Relaxed structures from a DFT study of CHCHCHC adsorbed on Co(0001)

They can include metastable forms and reference structures, such as a clean host or a free molecule. Learned potentials proposed many of the starting structures, and made any amorphous part.

A slab (C4Co64H3, net moment 101.6 μB), relaxed in rev-vdW-DF2 with the first 32 atoms held:
71
Lattice="9.913 0 0 -4.9565 8.5849 0 0 0 22.5" pbc="T T F"
Co 0 1.431 6
Co 2.478 1.431 6
Co 4.957 1.431 6
Co 7.435 1.431 6
Co -1.239 3.577 6
Co 1.239 3.577 6
Co 3.717 3.577 6
Co 6.196 3.577 6
Co -2.478 5.723 6
Co 0 5.723 6
Co 2.478 5.723 6
Co 4.957 5.723 6
Co -3.717 7.87 6
Co -1.239 7.87 6
Co 1.239 7.87 6
Co 3.717 7.87 6
Co 1.239 0.715 8.001
Co 3.717 0.715 8.001
Co 6.196 0.715 8.001
Co 8.674 0.715 8.001
Co 0 2.862 8.001
Co 2.478 2.862 8.001
Co 4.957 2.862 8.001
Co 7.435 2.862 8.001
Co -1.239 5.008 8.001
Co 1.239 5.008 8.001
Co 3.717 5.008 8.001
Co 6.196 5.008 8.001
Co -2.478 7.154 8.001
Co 0 7.154 8.001
Co 2.478 7.154 8.001
Co 4.957 7.154 8.001
Co 0.004 1.427 10.031
Co 2.498 1.427 10.044
Co 4.953 1.424 10.043
Co 7.439 1.43 10.036
Co -1.234 3.574 10.036
Co 1.245 3.577 10.03
Co 3.727 3.58 10.034
Co 6.199 3.571 10.039
Co -2.477 5.715 10.021
Co 0 5.726 10.038
Co 2.488 5.724 10.03
Co 4.973 5.725 10.03
Co -3.709 7.866 10.032
Co -1.245 7.873 10.05
Co 1.242 7.864 10.039
Co 3.731 7.868 10.04
Co 6.218 0.729 11.967
Co 8.665 0.723 11.971
Co 1.25 0.797 11.989
Co 0.007 2.872 11.968
Co 2.487 2.902 11.965
Co 4.956 2.867 11.976
Co 7.439 2.864 11.977
Co -1.237 4.979 11.969
Co 1.25 5.013 11.962
Co 3.732 5.022 11.968
Co 6.2 4.988 11.976
Co 4.92 7.14 12.046
Co 0.028 7.153 12.002
Co 2.494 7.154 11.968
Co 3.734 0.768 12.081
Co -2.457 7.082 12.077
C -3.783 7.893 13.179
C -1.22 7.828 13.387
H -0.29 7.373 13.865
C 1.675 0.324 14.036
C 3.121 0.299 14.129
H 1.066 0.909 14.73
H 3.647 0.853 14.914

A slab (C4Co64H3, net moment 102.2 μB), relaxed in rev-vdW-DF2 with the first 32 atoms held:
71
Lattice="9.913 0 0 -4.9565 8.5849 0 0 0 22.5" pbc="T T F"
Co 0 1.431 6
Co 2.478 1.431 6
Co 4.957 1.431 6
Co 7.435 1.431 6
Co -1.239 3.577 6
Co 1.239 3.577 6
Co 3.717 3.577 6
Co 6.196 3.577 6
Co -2.478 5.723 6
Co 0 5.723 6
Co 2.478 5.723 6
Co 4.957 5.723 6
Co -3.717 7.87 6
Co -1.239 7.87 6
Co 1.239 7.87 6
Co 3.717 7.87 6
Co 1.239 0.715 8.001
Co 3.717 0.715 8.001
Co 6.196 0.715 8.001
Co 8.674 0.715 8.001
Co 0 2.862 8.001
Co 2.478 2.862 8.001
Co 4.957 2.862 8.001
Co 7.435 2.862 8.001
Co -1.239 5.008 8.001
Co 1.239 5.008 8.001
Co 3.717 5.008 8.001
Co 6.196 5.008 8.001
Co -2.478 7.154 8.001
Co 0 7.154 8.001
Co 2.478 7.154 8.001
Co 4.957 7.154 8.001
Co 0.007 1.428 10.035
Co 4.964 1.43 10.034
Co 7.44 1.43 10.027
Co -1.236 3.583 10.032
Co 3.713 3.573 10.037
Co 6.199 3.576 10.032
Co -2.472 5.725 10.022
Co 2.492 5.717 10.008
Co 4.97 5.723 10.035
Co -3.708 7.874 10.037
Co -1.234 7.866 10.03
Co 1.245 7.864 10.03
Co 3.725 7.866 10.029
Co 2.485 1.439 10.06
Co 1.245 3.561 10.064
Co 0.003 5.713 10.05
Co 1.248 0.706 12.009
Co 3.749 0.7 11.969
Co 6.2 0.709 11.966
Co 8.648 0.7 11.967
Co 7.424 2.847 11.972
Co 4.962 2.857 11.972
Co 1.299 5.046 11.995
Co 3.751 5.02 11.958
Co 6.216 5 11.972
Co -2.462 7.14 11.966
Co 0 7.165 11.978
Co 2.485 7.154 11.958
Co 4.962 7.151 11.966
Co -0.06 2.816 12.116
Co 2.535 2.864 12.09
Co -1.247 5.004 12.061
C 0.003 4.372 13.236
C 1.224 2.1 13.419
H 1.302 1.069 13.893
C 1.847 3.16 14.148
C 1.151 4.43 14.063
H 1.377 5.253 14.748
H 2.594 2.981 14.929

A slab (C4Co64H3, net moment 101.9 μB), relaxed in rev-vdW-DF2 with the first 32 atoms held:
71
Lattice="9.913 0 0 -4.9565 8.5849 0 0 0 22.5" pbc="T T F"
Co 0 1.431 6
Co 2.478 1.431 6
Co 4.957 1.431 6
Co 7.435 1.431 6
Co -1.239 3.577 6
Co 1.239 3.577 6
Co 3.717 3.577 6
Co 6.196 3.577 6
Co -2.478 5.723 6
Co 0 5.723 6
Co 2.478 5.723 6
Co 4.957 5.723 6
Co -3.717 7.87 6
Co -1.239 7.87 6
Co 1.239 7.87 6
Co 3.717 7.87 6
Co 1.239 0.715 8.001
Co 3.717 0.715 8.001
Co 6.196 0.715 8.001
Co 8.674 0.715 8.001
Co 0 2.862 8.001
Co 2.478 2.862 8.001
Co 4.957 2.862 8.001
Co 7.435 2.862 8.001
Co -1.239 5.008 8.001
Co 1.239 5.008 8.001
Co 3.717 5.008 8.001
Co 6.196 5.008 8.001
Co -2.478 7.154 8.001
Co 0 7.154 8.001
Co 2.478 7.154 8.001
Co 4.957 7.154 8.001
Co 0.002 1.423 10.035
Co 2.481 1.417 10.035
Co 4.955 1.432 10.032
Co 7.44 1.436 10.029
Co 1.235 3.547 10.002
Co -1.23 3.584 10.043
Co 3.712 3.582 10.024
Co 6.2 3.574 10.028
Co -2.466 5.721 10.043
Co -0.001 5.724 10.026
Co 2.492 5.744 10.046
Co -1.235 7.86 10.04
Co 1.246 7.872 10.04
Co 3.72 7.866 10.042
Co 4.952 5.709 10.059
Co -3.722 7.857 10.05
Co 1.301 4.908 11.943
Co 1.24 0.707 11.979
Co 3.724 0.716 11.972
Co 8.676 0.749 11.966
Co 6.193 0.772 11.963
Co 0.007 2.836 11.973
Co 2.486 2.829 11.971
Co 4.945 2.895 11.965
Co 7.445 2.883 11.972
Co 6.222 5.002 11.965
Co 4.949 7.142 12.006
Co -2.489 7.158 11.977
Co 0.027 7.213 12.009
Co 2.498 7.255 12.046
Co -1.244 5.002 12.078
Co 3.661 4.998 12.075
C 0.107 5.678 13.14
C 3.223 6.162 13.556
C 0.691 6.62 14.019
H 4.166 6.341 14.118
C 2.121 6.828 14.169
H 0.059 7.134 14.756
H 2.376 7.559 14.948
